Relaxed structures from a DFT study of Sr(C5Me5)2 adsorbed on α-cristobalite SiO2(101) with 4.9 single silanols per nm²

They can include metastable forms and reference structures, such as a clean host or a free molecule. Learned potentials proposed many of the starting structures, and made any amorphous part.

The free adsorbate (C20H30Sr), relaxed in r2SCAN+rVV10:
51
C20H30Sr
Sr 0.118 -0.128 -0.717
C 0.087 -3.705 0.315
C -0.864 -2.564 0.127
C -1.249 -1.639 1.135
C -0.784 -1.667 2.558
C -2.226 -0.768 0.581
C -2.972 0.309 1.305
C -2.444 -1.158 -0.768
C -3.459 -0.559 -1.693
C -1.604 -2.268 -1.048
C -1.578 -3.05 -2.326
H -0.414 -4.593 0.719
H 0.554 -4.014 -0.624
H 0.89 -3.46 1.016
H -0.925 -0.703 3.051
H -1.335 -2.408 3.148
H 0.275 -1.924 2.643
H -3.968 -0.024 1.617
H -3.125 1.199 0.686
H -2.446 0.631 2.205
H -3.599 0.511 -1.517
H -3.187 -0.685 -2.745
H -4.445 -1.022 -1.572
H -0.616 -3.542 -2.49
H -1.779 -2.424 -3.201
H -2.336 -3.842 -2.336
C 2.666 0.16 1.985
C 2.095 0.969 0.862
C 1.01 1.882 0.956
C 0.252 2.227 2.2
C 0.849 2.505 -0.31
C -0.131 3.592 -0.63
C 1.838 1.982 -1.187
C 2.09 2.425 -2.596
C 2.607 1.032 -0.462
C 3.805 0.293 -0.972
H 1.937 0.004 2.781
H 3.534 0.652 2.44
H 3.008 -0.828 1.66
H 0.723 3.056 2.742
H 0.201 1.387 2.895
H -0.774 2.534 1.985
H -1.048 3.501 -0.043
H -0.418 3.596 -1.685
H 0.277 4.587 -0.418
H 2.503 1.623 -3.216
H 1.181 2.783 -3.085
H 2.811 3.25 -2.642
H 4.731 0.861 -0.821
H 3.944 -0.664 -0.461
H 3.743 0.087 -2.044
